Relaxed structures from a DFT study of the Si vacancy on Si-terminated CuAl2-type Ta2Si(211)

They can include metastable forms and reference structures, such as a clean host or a free molecule. Learned potentials proposed many of the starting structures, and made any amorphous part.

A slab (Si26Ta48), relaxed in r2SCAN with the first 36 atoms held:
74
Lattice="8.8367 7.8737 0 -6.2795 7.8737 0 0 0 25" pbc="T T F"
Si -0.633 3.919 6.5
Si -1.874 11.793 6.5
Si 3.165 11.793 6.5
Ta -4.425 8.17 6.709
Ta 0.614 8.17 6.709
Ta 5.652 8.17 6.709
Ta 1.886 3.501 7.128
Ta -1.886 6.156 7.082
Ta 3.152 6.156 7.082
Ta 0.646 11.375 7.128
Ta 5.684 11.375 7.128
Ta 1.912 14.03 7.082
Ta -0.614 1.487 7.501
Ta -1.854 9.361 7.501
Ta 3.184 9.361 7.501
Si -4.406 5.739 7.71
Si 0.633 5.739 7.71
Si 5.672 5.739 7.71
Si -3.14 7.558 8.92
Si 1.899 7.558 8.92
Si 6.938 7.558 8.92
Ta -0.652 3.936 9.13
Ta 4.386 3.936 9.13
Ta 3.146 11.81 9.13
Ta 1.886 1.922 9.503
Ta -5.659 7.141 9.548
Ta -0.62 7.141 9.548
Ta 4.418 7.141 9.548
Ta 0.646 9.796 9.503
Ta 5.684 9.796 9.503
Ta -3.12 5.127 9.921
Ta 1.918 5.127 9.921
Ta 0.677 13 9.921
Si -0.633 1.504 10.13
Si -1.874 9.378 10.13
Si 3.165 9.378 10.13
Si 0.606 3.342 11.344
Si -0.631 11.199 11.348
Si 4.401 11.21 11.341
Ta -3.156 7.602 11.575
Ta 1.888 7.564 11.593
Ta 6.928 7.591 11.575
Ta 4.391 5.63 11.942
Ta 3.119 13.51 11.935
Ta -1.919 2.903 11.969
Ta 3.115 2.882 11.97
Ta -0.648 5.618 11.951
Ta 1.892 10.762 11.972
Ta -0.594 8.694 12.336
Ta 4.442 8.701 12.332
Ta 0.643 0.888 12.36
Si -3.182 5.169 12.546
Si 1.914 5.136 12.56
Si 0.644 13.018 12.577
Ta 0.575 3.361 13.955
Si -1.892 6.99 13.979
Si 3.151 7 13.99
Ta -0.579 11.081 13.984
Ta 4.381 11.133 13.96
Si 1.91 14.933 13.97
Ta 1.857 9.247 14.211
Ta 6.912 9.323 14.244
Ta 0.625 6.479 14.295
Ta -4.421 6.642 14.293
Ta 5.679 6.616 14.318
Ta -3.142 9.298 14.268
Ta 3.358 4.497 14.64
Ta -2.077 4.508 14.745
Ta 1.926 12.484 14.783
Si 4.435 8.803 15.043
Si 0.665 1.036 15.053
Si -0.586 8.723 15.057
Si -0.514 12.575 15.983
Si 4.354 12.611 15.985

A slab (Si26Ta48), relaxed in r2SCAN with the first 36 atoms held:
74
Lattice="8.8367 7.8737 0 -6.2795 7.8737 0 0 0 25" pbc="T T F"
Si -0.633 3.919 6.5
Si -1.874 11.793 6.5
Si 3.165 11.793 6.5
Ta -4.425 8.17 6.709
Ta 0.614 8.17 6.709
Ta 5.652 8.17 6.709
Ta 1.886 3.501 7.128
Ta -1.886 6.156 7.082
Ta 3.152 6.156 7.082
Ta 0.646 11.375 7.128
Ta 5.684 11.375 7.128
Ta 1.912 14.03 7.082
Ta -0.614 1.487 7.501
Ta -1.854 9.361 7.501
Ta 3.184 9.361 7.501
Si -4.406 5.739 7.71
Si 0.633 5.739 7.71
Si 5.672 5.739 7.71
Si -3.14 7.558 8.92
Si 1.899 7.558 8.92
Si 6.938 7.558 8.92
Ta -0.652 3.936 9.13
Ta 4.386 3.936 9.13
Ta 3.146 11.81 9.13
Ta 1.886 1.922 9.503
Ta -5.659 7.141 9.548
Ta -0.62 7.141 9.548
Ta 4.418 7.141 9.548
Ta 0.646 9.796 9.503
Ta 5.684 9.796 9.503
Ta -3.12 5.127 9.921
Ta 1.918 5.127 9.921
Ta 0.677 13 9.921
Si -0.633 1.504 10.13
Si -1.874 9.378 10.13
Si 3.165 9.378 10.13
Si 0.61 3.329 11.333
Si -0.626 11.206 11.347
Si 4.404 11.205 11.341
Ta -3.166 7.6 11.573
Ta 1.883 7.583 11.577
Ta 6.906 7.583 11.559
Ta 4.387 5.63 11.949
Ta 3.146 13.489 11.94
Ta -1.922 2.908 11.961
Ta 3.136 2.905 11.955
Ta -0.641 5.622 11.953
Ta 1.884 10.769 11.973
Ta -0.596 8.695 12.332
Ta 4.437 8.704 12.333
Ta 0.623 0.861 12.456
Si 1.888 5.14 12.579
Si -3.152 5.162 12.578
Si 0.64 13.024 12.585
Ta 0.614 3.242 13.919
Si 1.862 14.894 13.935
Si -1.907 7.004 13.969
Si 3.13 7.015 13.976
Ta -0.638 11.106 13.978
Ta 4.393 11.127 13.963
Ta -3.115 9.309 14.138
Ta -4.471 6.673 14.236
Ta 1.863 9.282 14.214
Ta 6.873 9.291 14.152
Ta 0.616 6.558 14.346
Ta 5.642 6.594 14.335
Ta -1.894 4.557 14.78
Ta 3.164 4.576 14.793
Ta 1.913 12.466 14.787
Si -0.589 8.776 15.042
Si 4.434 8.803 15.041
Si 4.438 12.657 15.94
Si 0.656 4.591 15.989
Si -0.62 12.563 15.996

A slab (Si26Ta48), relaxed in r2SCAN with the first 36 atoms held:
74
Lattice="8.8367 7.8737 0 -6.2795 7.8737 0 0 0 25" pbc="T T F"
Si -0.633 3.919 6.5
Si -1.874 11.793 6.5
Si 3.165 11.793 6.5
Ta -4.425 8.17 6.709
Ta 0.614 8.17 6.709
Ta 5.652 8.17 6.709
Ta 1.886 3.501 7.128
Ta -1.886 6.156 7.082
Ta 3.152 6.156 7.082
Ta 0.646 11.375 7.128
Ta 5.684 11.375 7.128
Ta 1.912 14.03 7.082
Ta -0.614 1.487 7.501
Ta -1.854 9.361 7.501
Ta 3.184 9.361 7.501
Si -4.406 5.739 7.71
Si 0.633 5.739 7.71
Si 5.672 5.739 7.71
Si -3.14 7.558 8.92
Si 1.899 7.558 8.92
Si 6.938 7.558 8.92
Ta -0.652 3.936 9.13
Ta 4.386 3.936 9.13
Ta 3.146 11.81 9.13
Ta 1.886 1.922 9.503
Ta -5.659 7.141 9.548
Ta -0.62 7.141 9.548
Ta 4.418 7.141 9.548
Ta 0.646 9.796 9.503
Ta 5.684 9.796 9.503
Ta -3.12 5.127 9.921
Ta 1.918 5.127 9.921
Ta 0.677 13 9.921
Si -0.633 1.504 10.13
Si -1.874 9.378 10.13
Si 3.165 9.378 10.13
Si 0.601 3.339 11.319
Si -0.634 11.202 11.346
Si 4.416 11.199 11.346
Ta 6.864 7.618 11.508
Ta -3.155 7.556 11.591
Ta 1.878 7.587 11.578
Ta 4.36 5.633 11.942
Ta 3.18 13.44 11.922
Ta -1.927 2.856 12.001
Ta 3.134 2.901 11.966
Ta -0.663 5.62 11.958
Ta 1.878 10.775 11.983
Ta -0.613 8.686 12.346
Ta 0.675 0.896 12.382
Ta 4.425 8.761 12.373
Si 0.602 13.04 12.525
Si -3.137 5.142 12.594
Si 1.875 5.148 12.576
Si 1.87 14.878 13.617
Ta 0.633 3.243 13.903
Si -1.924 6.964 14.021
Si 3.141 7.05 13.972
Ta -0.643 11.14 13.979
Ta 4.408 11.21 13.963
Ta -3.198 9.234 14.105
Ta 1.86 9.296 14.242
Ta -4.545 6.534 14.325
Ta 5.666 6.637 14.31
Ta 0.628 6.6 14.355
Ta 6.989 9.231 14.425
Ta -1.686 4.442 14.639
Ta 1.814 12.462 14.693
Ta 3.167 4.606 14.78
Si -0.624 8.802 15.043
Si 4.457 8.897 15.054
Si 1.71 14.894 15.885
Si 0.761 4.608 15.981
Si -0.757 12.592 15.997

A slab (Si26Ta48), relaxed in r2SCAN with the first 36 atoms held:
74
Lattice="8.8367 7.8737 0 -6.2795 7.8737 0 0 0 25" pbc="T T F"
Si -0.633 3.919 6.5
Si -1.874 11.793 6.5
Si 3.165 11.793 6.5
Ta -4.425 8.17 6.709
Ta 0.614 8.17 6.709
Ta 5.652 8.17 6.709
Ta 1.886 3.501 7.128
Ta -1.886 6.156 7.082
Ta 3.152 6.156 7.082
Ta 0.646 11.375 7.128
Ta 5.684 11.375 7.128
Ta 1.912 14.03 7.082
Ta -0.614 1.487 7.501
Ta -1.854 9.361 7.501
Ta 3.184 9.361 7.501
Si -4.406 5.739 7.71
Si 0.633 5.739 7.71
Si 5.672 5.739 7.71
Si -3.14 7.558 8.92
Si 1.899 7.558 8.92
Si 6.938 7.558 8.92
Ta -0.652 3.936 9.13
Ta 4.386 3.936 9.13
Ta 3.146 11.81 9.13
Ta 1.886 1.922 9.503
Ta -5.659 7.141 9.548
Ta -0.62 7.141 9.548
Ta 4.418 7.141 9.548
Ta 0.646 9.796 9.503
Ta 5.684 9.796 9.503
Ta -3.12 5.127 9.921
Ta 1.918 5.127 9.921
Ta 0.677 13 9.921
Si -0.633 1.504 10.13
Si -1.874 9.378 10.13
Si 3.165 9.378 10.13
Si 0.607 3.342 11.338
Si -0.628 11.216 11.344
Si 4.409 11.193 11.341
Ta -3.162 7.601 11.557
Ta 1.865 7.579 11.603
Ta 6.924 7.585 11.59
Ta 4.392 5.632 11.934
Ta 3.142 13.511 11.924
Ta -1.909 2.892 11.967
Ta 3.119 2.911 11.995
Ta -0.672 5.629 11.955
Ta 1.882 10.762 11.956
Ta 0.636 0.864 12.351
Ta 4.42 8.661 12.351
Ta -0.606 8.77 12.397
Si -3.181 5.159 12.545
Si 0.678 13.022 12.538
Si 1.872 5.157 12.556
Ta 0.524 3.343 13.934
Si -1.915 7.035 13.966
Ta 4.439 11.072 13.969
Ta -0.566 11.244 13.961
Si 1.904 14.902 13.981
Si 3.129 6.928 14.053
Ta 1.904 9.245 14.217
Ta 6.873 9.265 14.231
Ta 0.589 6.526 14.31
Ta 5.674 6.508 14.262
Ta -4.431 6.609 14.313
Ta -3.246 9.29 14.311
Ta 3.178 4.351 14.636
Ta 2.114 12.407 14.627
Ta -2.025 4.554 14.729
Si 0.585 1.005 15.049
Si 4.43 8.716 15.065
Si -0.553 8.841 15.104
Si 4.449 12.571 15.984
Si -1.885 10.531 16.145

A slab (Si26Ta48), relaxed in r2SCAN with the first 36 atoms held:
74
Lattice="8.8367 7.8737 0 -6.2795 7.8737 0 0 0 25" pbc="T T F"
Si -0.633 3.919 6.5
Si -1.874 11.793 6.5
Si 3.165 11.793 6.5
Ta -4.425 8.17 6.709
Ta 0.614 8.17 6.709
Ta 5.652 8.17 6.709
Ta 1.886 3.501 7.128
Ta -1.886 6.156 7.082
Ta 3.152 6.156 7.082
Ta 0.646 11.375 7.128
Ta 5.684 11.375 7.128
Ta 1.912 14.03 7.082
Ta -0.614 1.487 7.501
Ta -1.854 9.361 7.501
Ta 3.184 9.361 7.501
Si -4.406 5.739 7.71
Si 0.633 5.739 7.71
Si 5.672 5.739 7.71
Si -3.14 7.558 8.92
Si 1.899 7.558 8.92
Si 6.938 7.558 8.92
Ta -0.652 3.936 9.13
Ta 4.386 3.936 9.13
Ta 3.146 11.81 9.13
Ta 1.886 1.922 9.503
Ta -5.659 7.141 9.548
Ta -0.62 7.141 9.548
Ta 4.418 7.141 9.548
Ta 0.646 9.796 9.503
Ta 5.684 9.796 9.503
Ta -3.12 5.127 9.921
Ta 1.918 5.127 9.921
Ta 0.677 13 9.921
Si -0.633 1.504 10.13
Si -1.874 9.378 10.13
Si 3.165 9.378 10.13
Si -0.624 11.196 11.343
Si 4.407 11.204 11.335
Si 0.601 3.336 11.364
Ta 6.905 7.587 11.544
Ta -3.182 7.599 11.57
Ta 1.886 7.571 11.589
Ta 3.124 2.89 11.947
Ta 4.396 5.627 11.934
Ta 3.135 13.489 11.929
Ta -1.93 2.892 11.99
Ta -0.644 5.624 11.951
Ta 1.891 10.757 11.975
Ta -0.602 8.679 12.343
Ta 4.44 8.7 12.324
Ta 0.631 0.91 12.467
Si 1.918 5.139 12.554
Si -3.173 5.156 12.554
Si 0.642 13.023 12.572
Ta 4.32 11.131 13.947
Si 1.862 14.939 13.902
Ta 0.668 3.351 13.992
Si -1.926 6.997 13.987
Si 3.143 6.992 13.977
Ta -0.584 11.072 13.976
Ta -4.482 6.685 14.201
Ta 1.836 9.234 14.21
Ta -3.09 9.354 14.199
Ta 0.608 6.49 14.278
Ta 5.658 6.606 14.32
Ta 6.893 9.341 14.304
Ta 3.359 4.483 14.648
Ta -2.138 4.532 14.833
Ta 1.899 12.508 14.785
Si 4.42 8.806 15.03
Si -0.603 8.718 15.068
Si 4.293 12.687 15.937
Si -0.54 12.569 15.982
Si -0.665 2.92 16.051

A slab (Si26Ta48), relaxed in r2SCAN with the first 36 atoms held:
74
Lattice="8.8367 7.8737 0 -6.2795 7.8737 0 0 0 25" pbc="T T F"
Si -0.633 3.919 6.5
Si -1.874 11.793 6.5
Si 3.165 11.793 6.5
Ta -4.425 8.17 6.709
Ta 0.614 8.17 6.709
Ta 5.652 8.17 6.709
Ta 1.886 3.501 7.128
Ta -1.886 6.156 7.082
Ta 3.152 6.156 7.082
Ta 0.646 11.375 7.128
Ta 5.684 11.375 7.128
Ta 1.912 14.03 7.082
Ta -0.614 1.487 7.501
Ta -1.854 9.361 7.501
Ta 3.184 9.361 7.501
Si -4.406 5.739 7.71
Si 0.633 5.739 7.71
Si 5.672 5.739 7.71
Si -3.14 7.558 8.92
Si 1.899 7.558 8.92
Si 6.938 7.558 8.92
Ta -0.652 3.936 9.13
Ta 4.386 3.936 9.13
Ta 3.146 11.81 9.13
Ta 1.886 1.922 9.503
Ta -5.659 7.141 9.548
Ta -0.62 7.141 9.548
Ta 4.418 7.141 9.548
Ta 0.646 9.796 9.503
Ta 5.684 9.796 9.503
Ta -3.12 5.127 9.921
Ta 1.918 5.127 9.921
Ta 0.677 13 9.921
Si -0.633 1.504 10.13
Si -1.874 9.378 10.13
Si 3.165 9.378 10.13
Si -0.638 11.2 11.34
Si 4.394 11.213 11.339
Si 0.603 3.335 11.35
Ta -3.162 7.59 11.598
Ta 1.888 7.577 11.587
Ta 6.915 7.606 11.565
Ta 4.37 5.63 11.922
Ta 3.119 13.499 11.935
Ta -1.936 2.895 11.998
Ta 3.117 2.881 11.968
Ta -0.643 5.624 11.953
Ta 1.873 10.768 11.959
Ta -0.598 8.68 12.345
Ta 0.639 0.862 12.365
Ta 4.44 8.766 12.392
Si -3.166 5.16 12.513
Si 0.611 13.045 12.546
Si 1.908 5.141 12.557
Ta 4.312 11.282 13.946
Ta 0.706 3.283 13.965
Si -1.888 6.976 14.041
Si 3.141 7.023 13.969
Ta -0.607 11.09 13.967
Si 1.899 14.887 13.978
Ta 1.862 9.283 14.236
Ta -4.42 6.53 14.253
Ta 0.633 6.497 14.292
Ta 5.649 6.648 14.294
Ta -3.148 9.262 14.252
Ta 6.998 9.339 14.365
Ta -1.844 4.432 14.572
Ta 3.335 4.539 14.646
Ta 1.752 12.399 14.732
Si 0.697 0.935 15.07
Si -0.583 8.739 15.06
Si 4.44 8.904 15.098
Si -0.601 12.609 15.975
Si 5.703 10.753 16.114
